Relaxed structures: F-43m CuCl(110) on Ia-3 Gd2O3(110)

4 cells of CuCl(110) on 1 of Gd2O3(110), with [1-1-1] along [1-1-1]; the film is strained by +0.5% and +0.5% in the plane and −0.8% along its normal. The learned potential PET-MAD placed the film on the substrate, for up to three pairs of terminations. DFT then relaxed up to 6 Å on each side of the interface, with the rest of the substrate held and the rest of the film rigid, and the same atoms of each slab alone.

The interface (48 Cl, 48 Cu, 40 Gd and 60 O atoms), relaxed in r2SCAN+rVV10:
196
Lattice="9.281 0 0 -3.0936 8.7502 0 0 0 53.76" pbc="T T F"
O 0.876 4.303 7.003
O 3.855 2.333 7.069
Gd 4.344 0.209 7.203
O 6.716 5.975 7.234
O 2.48 7.079 7.283
Gd 1.564 2.264 7.377
Gd 4.66 6.597 7.392
Gd -1.237 4.229 7.539
O 2.286 0.023 7.604
O -0.645 2.017 7.575
Gd 1.751 5.41 8.697
O 5.312 7.934 8.911
O 5.322 0.85 8.985
O 4.087 5.288 8.974
Gd -1.749 7.345 8.987
Gd 4.469 3.035 9.078
O 6.683 3.417 9.209
O -0.466 5.474 9.222
Gd 7.563 1.28 9.309
O 2.132 3.162 9.278
O -0.739 8.64 10.622
O 2.097 6.539 10.701
Gd 4.433 6.73 10.747
O -0.471 2.337 10.879
Gd 4.632 0 10.972
Gd -1.538 4.38 10.961
O 6.663 6.421 11.021
Gd 1.75 2.035 11.186
O 4.095 2.215 11.195
O 6.93 0.077 11.279
O 6.676 3.268 12.632
O 4.104 5.64 12.645
Gd -1.353 7.519 12.56
O -0.489 5.319 12.726
Gd 7.928 1.368 12.798
Gd 1.741 5.743 12.798
O 2.084 3.5 12.87
O 0.856 0.821 12.964
Gd 4.447 3.418 13.036
O 0.856 7.937 12.951
O 3.95 8.743 14.373
Gd 7.54 4.512 14.455
O -2.355 6.801 14.468
O 3.833 1.873 14.598
Gd 1.547 2.188 14.693
Gd 4.641 6.563 14.693
O -0.739 2.502 14.787
O 2.355 6.324 14.918
Gd 1.741 8.613 14.93
O 5.331 4.383 15.012
Gd 7.928 0.957 16.349
O 2.238 3.554 16.421
O -0.856 5.189 16.434
O 1.01 0.875 16.515
Gd 4.447 3.007 16.587
Gd -1.741 7.382 16.587
O 5.177 7.485 16.74
O 0.489 7.807 16.659
O 5.699 1.107 16.753
Gd 1.353 5.606 16.825
Gd 1.353 2.325 18.244
O 5.448 4.3 18.162
O 8.271 2.14 18.256
O 2.605 6.7 18.387
Gd 4.641 0 18.481
Gd -1.547 4.375 18.481
O 3.582 2.05 18.576
Gd 4.835 6.426 18.719
O -2.083 6.61 18.706
O 0.739 4.45 18.801
O 1.009 1.283 20.234
Gd 4.832 3.146 20.157
O 0.482 7.651 20.212
O 5.695 0.944 20.318
Gd 7.927 1.366 20.367
Gd 1.737 5.743 20.38
O 5.177 7.884 20.428
O 7.055 3.557 20.527
O 3.941 5.203 20.523
Gd -1.757 7.806 20.585
Gd 4.436 0.129 22.037
O 0.872 4.359 21.999
O 3.831 2.4 22.073
O 6.921 6.279 22.17
Gd 1.548 2.187 22.299
Gd 4.596 6.553 22.278
O 2.319 6.879 22.362
O 8.547 1.846 22.531
Gd -1.381 4.229 22.518
O 2.226 0.002 22.581
O 3.99 5.093 23.788
Gd 1.725 5.299 23.935
O 6.635 3.258 24.005
O 5.322 0.782 24.066
Gd -1.728 7.397 24.066
O 5.334 7.835 24.133
Gd 4.424 2.997 24.196
Gd 7.476 1.176 24.344
O 2.068 3.068 24.334
O -0.562 5.523 24.323
Cu 5.114 6.282 25.305
Cu 4.271 0.048 25.458
Cu 7.279 4.826 25.465
Cl 2.408 6.823 26.145
Cu 1.95 3.02 26.173
Cl 2.236 0.029 26.289
Cl -0.533 2.384 26.337
Cl 5.348 4.456 26.603
Cu -2.126 6.882 27.146
Cu 1.742 5.37 27.731
Cl 5.383 1.077 27.755
Cu 7.682 1.143 27.895
Cl -0.625 5.403 27.888
Cl 5.271 7.72 27.986
Cl 2.28 3.225 28.291
Cu 4.468 2.781 28.887
Cu 4.473 0.215 29.69
Cu -1.569 4.5 29.693
Cl 2.144 6.602 29.814
Cu 4.397 6.61 29.78
Cl -0.864 8.587 29.781
Cl 8.309 2.228 29.87
Cl 5.41 4.498 29.983
Cu 1.142 1.664 30.378
Cl 5.337 1.028 31.697
Cu 7.643 1.009 31.697
Cl 2.243 3.216 31.697
Cu 4.55 3.197 31.697
Cl -0.85 5.403 31.697
Cu 1.456 5.384 31.697
Cu -1.638 7.572 31.697
Cl 5.337 7.591 31.697
Cu 1.456 2.103 33.566
Cl 8.43 2.122 33.566
Cl 5.337 4.309 33.566
Cu 7.643 4.29 33.566
Cl 2.243 6.497 33.566
Cu 4.55 6.478 33.566
Cl -0.85 8.685 33.566
Cu 1.456 8.665 33.566
Cl 5.337 1.028 35.435
Cu 7.643 1.009 35.436
Cl 2.243 3.216 35.435
Cu 4.55 3.197 35.436
Cl -0.85 5.403 35.435
Cu 1.456 5.384 35.436
Cu -1.638 7.572 35.436
Cl 5.337 7.591 35.435
Cu 1.456 2.103 37.305
Cl 8.43 2.122 37.304
Cl 5.337 4.309 37.304
Cu 7.643 4.29 37.305
Cl 2.243 6.497 37.304
Cu 4.55 6.478 37.305
Cl -0.85 8.685 37.304
Cu 1.456 8.665 37.305
Cl 5.337 1.028 39.174
Cu 7.643 1.009 39.174
Cl 2.243 3.216 39.174
Cu 4.55 3.197 39.174
Cl -0.85 5.403 39.174
Cu 1.456 5.384 39.174
Cu -1.638 7.572 39.174
Cl 5.337 7.591 39.174
Cu 1.456 2.103 41.044
Cl 8.43 2.122 41.043
Cl 5.337 4.309 41.043
Cu 7.643 4.29 41.044
Cl 2.243 6.497 41.043
Cu 4.55 6.478 41.044
Cl -0.85 8.685 41.043
Cu 1.456 8.665 41.044
Cl 5.455 1.198 42.722
Cl 2.362 3.386 42.722
Cl -0.732 5.574 42.722
Cl 5.455 7.761 42.722
Cu 7.718 1.115 43.273
Cu 4.625 3.302 43.273
Cu 1.531 5.49 43.273
Cu -1.563 7.677 43.273
Cl 2.504 0.323 44.746
Cl -0.59 2.51 44.746
Cl 5.597 4.698 44.746
Cl 2.504 6.885 44.746
Cu 5.02 0.613 44.845
Cu 1.926 2.8 44.845
Cu -1.167 4.988 44.845
Cu 5.02 7.176 44.845
Cu 7.515 0.842 45.806
Cu 4.421 3.029 45.806
Cu 1.327 5.217 45.806
Cu -1.766 7.404 45.806
Cl 5.541 1.333 46.869
Cl 2.447 3.521 46.869
Cl -0.646 5.708 46.869
Cl 5.541 7.896 46.869

The strained slab of F-43m CuCl(110) alone (48 Cl and 48 Cu atoms), relaxed in r2SCAN+rVV10:
96
Lattice="9.281 0 0 -3.0936 8.7502 0 0 0 34.56" pbc="T T F"
Cl 2.391 0.185 6.784
Cl -0.688 2.396 6.78
Cl 5.502 4.594 6.784
Cl 2.388 6.753 6.777
Cu 1.288 1.895 7.843
Cu 7.472 4.09 7.843
Cu 4.366 6.285 7.843
Cu 1.279 8.458 7.845
Cu 8.076 1.685 8.806
Cu 4.981 3.876 8.806
Cu 1.892 6.056 8.814
Cu -1.202 8.24 8.816
Cl 5.547 1.374 8.899
Cl 2.458 3.559 8.905
Cl -0.637 5.75 8.913
Cl 5.549 7.943 8.907
Cu 1.493 2.162 10.38
Cu 7.676 4.347 10.38
Cu 4.588 6.538 10.378
Cu 1.498 8.726 10.379
Cl 2.321 0.058 10.934
Cl -0.776 2.243 10.93
Cl 5.41 4.43 10.931
Cl 2.319 6.62 10.933
Cl 5.294 0.978 12.611
Cu 7.6 0.959 12.611
Cu 4.507 3.147 12.611
Cl 2.2 3.166 12.611
Cu 1.413 5.334 12.611
Cl -0.894 5.354 12.611
Cu -1.681 7.522 12.611
Cl 5.294 7.541 12.611
Cu 1.413 2.053 14.481
Cl 8.387 2.072 14.48
Cu 7.6 4.241 14.481
Cl 5.294 4.26 14.48
Cl 2.2 6.447 14.48
Cu 4.507 6.428 14.481
Cl -0.894 8.635 14.48
Cu 1.413 8.616 14.481
Cl 5.294 0.978 16.35
Cl 2.2 3.166 16.35
Cl -0.894 5.354 16.35
Cl 5.294 7.541 16.35
Cu 7.6 0.959 16.35
Cu 4.507 3.147 16.35
Cu 1.413 5.334 16.35
Cu -1.681 7.522 16.35
Cu 1.413 2.053 18.219
Cl 8.387 2.072 18.219
Cu 7.6 4.241 18.219
Cl 5.294 4.26 18.219
Cl 2.2 6.447 18.219
Cu 4.507 6.428 18.219
Cl -0.894 8.635 18.219
Cu 1.413 8.616 18.219
Cl 5.294 0.978 20.088
Cu 7.6 0.959 20.089
Cu 4.507 3.147 20.089
Cl 2.2 3.166 20.088
Cu 1.413 5.334 20.089
Cl -0.894 5.354 20.088
Cu -1.681 7.522 20.089
Cl 5.294 7.541 20.088
Cu 1.413 2.053 21.958
Cl 8.387 2.072 21.957
Cu 7.6 4.241 21.958
Cl 5.294 4.26 21.957
Cl 2.2 6.447 21.957
Cu 4.507 6.428 21.958
Cl -0.894 8.635 21.957
Cu 1.413 8.616 21.958
Cl 5.412 1.149 23.636
Cl 2.318 3.336 23.636
Cl -0.775 5.524 23.636
Cl 5.412 7.711 23.636
Cu 7.675 1.065 24.187
Cu 4.581 3.252 24.187
Cu 1.488 5.44 24.187
Cu -1.606 7.627 24.187
Cl 2.461 0.273 25.66
Cl -0.633 2.461 25.66
Cl 5.554 4.648 25.66
Cl 2.461 6.836 25.66
Cu 4.977 0.563 25.759
Cu 1.883 2.751 25.759
Cu -1.21 4.938 25.759
Cu 4.977 7.126 25.759
Cu 7.471 0.792 26.721
Cu 4.378 2.979 26.721
Cu 1.284 5.167 26.721
Cu -1.81 7.355 26.721
Cl 5.498 1.284 27.783
Cl 2.404 3.471 27.783
Cl -0.689 5.659 27.783
Cl 5.498 7.846 27.783

The interface (48 Cl, 48 Cu, 40 Gd and 60 O atoms), relaxed in r2SCAN+rVV10:
196
Lattice="9.281 0 0 -3.0936 8.7502 0 0 0 53.76" pbc="T T F"
O 5.227 0.868 7.059
Gd 1.771 5.185 7.131
O 5.501 8.121 7.099
O 3.972 5.198 7.178
Gd 4.447 2.975 7.326
O -0.416 5.6 7.289
Gd -1.784 7.336 7.33
O 2.098 3.131 7.403
Gd 7.387 1.198 7.482
O 6.569 3.303 7.465
Gd 4.451 6.703 8.678
O -0.764 8.646 8.658
O 2.084 6.516 8.8
Gd -1.507 4.33 8.915
O -0.491 2.303 8.951
Gd 1.518 8.736 8.979
O 6.686 6.398 9.086
O 6.862 0.111 9.324
Gd 1.705 2.024 9.259
O 4.056 2.179 9.326
O 6.68 3.291 10.723
O 4.108 5.671 10.7
Gd -1.333 7.495 10.681
O -0.475 5.331 10.811
Gd 7.919 1.392 10.888
Gd 1.743 5.739 10.897
O 2.074 3.516 10.959
O 0.834 7.917 11.044
O 0.865 0.794 11.06
Gd 4.456 3.443 11.118
O 3.95 8.743 12.408
Gd 7.54 4.512 12.49
O -2.355 6.801 12.503
O 3.833 1.873 12.633
Gd 1.547 2.188 12.727
Gd 4.641 6.563 12.727
O -0.739 2.502 12.822
O 5.331 4.383 13.047
O 2.355 6.324 12.953
Gd 1.741 8.613 12.965
Gd 7.928 0.957 14.384
O 2.238 3.554 14.456
O -0.856 5.189 14.469
O 1.01 0.875 14.55
Gd 4.447 3.007 14.622
Gd -1.741 7.382 14.622
O 0.489 7.807 14.694
O 5.699 1.107 14.788
O 5.177 7.485 14.775
Gd 1.353 5.606 14.86
O 5.448 4.3 16.197
O 8.271 2.14 16.291
Gd 1.353 2.325 16.279
O 2.605 6.7 16.422
Gd 4.641 0 16.517
Gd -1.547 4.375 16.517
O 3.582 2.05 16.611
O -2.083 6.61 16.741
O 0.739 4.45 16.836
Gd 4.835 6.426 16.754
Gd 4.835 3.144 18.173
O 0.489 7.643 18.245
O 5.699 0.943 18.339
O 1.01 1.265 18.258
Gd 7.928 1.368 18.411
Gd 1.741 5.743 18.411
O 5.177 7.875 18.483
O 7.043 3.562 18.564
O 3.95 5.196 18.577
Gd -1.741 7.794 18.648
O 0.859 4.362 20.001
Gd 4.44 0.138 20.063
O 3.84 2.422 20.085
O 6.925 6.242 20.224
Gd 1.548 2.166 20.329
Gd 4.642 6.572 20.29
O 2.354 6.879 20.403
O 8.526 1.946 20.531
Gd -1.335 4.235 20.538
O -0.869 8.736 20.578
Gd 1.768 5.329 21.978
O 5.346 0.833 22.052
O 4.126 5.266 22.104
O 5.318 7.918 22.075
Gd 4.464 3.022 22.206
Gd -1.737 7.386 22.226
O 2.175 3.13 22.345
O 6.703 3.478 22.35
O -0.47 5.494 22.381
Gd 7.601 1.263 22.507
O 2.404 0.119 23.468
O -0.286 2.516 23.694
Gd 4.456 6.719 23.803
O 2.132 6.537 23.854
Gd -1.461 4.349 24.014
Gd 1.512 8.733 23.98
Gd 1.783 2 24.246
O 6.65 6.316 24.16
O 4.093 2.229 24.302
O 6.891 0.068 24.351
Cu 2.145 6.329 25.907
Cu -2.379 6.791 25.945
Cu 4.263 2.306 26.133
Cl 3.974 4.962 26.059
Cu 7.029 0.137 26.179
Cl 6.753 2.924 26.163
Cl 0.474 0.613 26.271
Cl 0.228 7.498 26.296
Cl 0.76 4.088 27.387
Cu 1.755 1.901 27.593
Cu -1.537 4.367 27.594
Cu 4.095 6.629 27.578
Cu 1.885 8.163 27.675
Cl 6.732 6.349 28.085
Cl 3.935 1.851 28.207
Cl 7.055 0.017 28.352
Cu 1.825 5.678 28.594
Cl 0.924 0.98 29.736
Cl 7.056 3.259 29.703
Cl 3.821 5.364 29.744
Cu -1.456 7.548 29.74
Cl 0.823 7.409 29.801
Cu 4.79 3.319 29.887
Cu 8.227 1.574 30.668
Cu 1.619 2.079 31.634
Cl 3.926 2.059 31.633
Cl 0.832 4.247 31.633
Cu -1.475 4.266 31.634
Cl -2.261 6.435 31.633
Cu 4.713 6.454 31.634
Cu 1.619 8.641 31.634
Cl 3.926 8.622 31.633
Cl 0.832 0.966 33.502
Cu 7.806 0.985 33.503
Cu 4.713 3.172 33.503
Cl 7.019 3.153 33.502
Cl 3.926 5.341 33.502
Cu 1.619 5.36 33.503
Cu -1.475 7.548 33.503
Cl 0.832 7.528 33.502
Cu 1.619 2.079 35.372
Cl 3.926 2.059 35.372
Cl 0.832 4.247 35.372
Cu -1.475 4.266 35.372
Cl -2.261 6.435 35.372
Cu 4.713 6.454 35.372
Cu 1.619 8.641 35.372
Cl 3.926 8.622 35.372
Cl 0.832 0.966 37.241
Cu 7.806 0.985 37.242
Cu 4.713 3.172 37.242
Cl 7.019 3.153 37.241
Cl 3.926 5.341 37.241
Cu 1.619 5.36 37.242
Cu -1.475 7.548 37.242
Cl 0.832 7.528 37.241
Cu 1.619 2.079 39.111
Cl 3.926 2.059 39.11
Cl 0.832 4.247 39.11
Cu -1.475 4.266 39.111
Cl -2.261 6.435 39.11
Cu 4.713 6.454 39.111
Cu 1.619 8.641 39.111
Cl 3.926 8.622 39.11
Cl 0.832 0.966 40.98
Cu 7.806 0.985 40.98
Cu 4.713 3.172 40.98
Cl 7.019 3.153 40.98
Cl 3.926 5.341 40.98
Cu 1.619 5.36 40.98
Cu -1.475 7.548 40.98
Cl 0.832 7.528 40.98
Cl 3.805 1.891 42.659
Cl 0.711 4.079 42.659
Cl 6.898 6.266 42.659
Cl 3.805 8.454 42.659
Cu 1.545 1.973 43.209
Cu 7.732 4.161 43.209
Cu 4.638 6.348 43.209
Cu 1.545 8.536 43.209
Cl 0.553 0.591 44.682
Cl 6.74 2.778 44.682
Cl 3.647 4.966 44.682
Cl 0.553 7.153 44.682
Cu 7.305 0.309 44.782
Cu 4.212 2.497 44.782
Cu 1.118 4.684 44.782
Cu -1.976 6.872 44.782
Cu 4.828 0.068 45.743
Cu 1.734 2.256 45.743
Cu -1.36 4.444 45.743
Cu 4.827 6.631 45.743
Cl 3.706 1.765 46.805
Cl 0.613 3.953 46.805
Cl 6.8 6.14 46.805
Cl 3.706 8.328 46.805
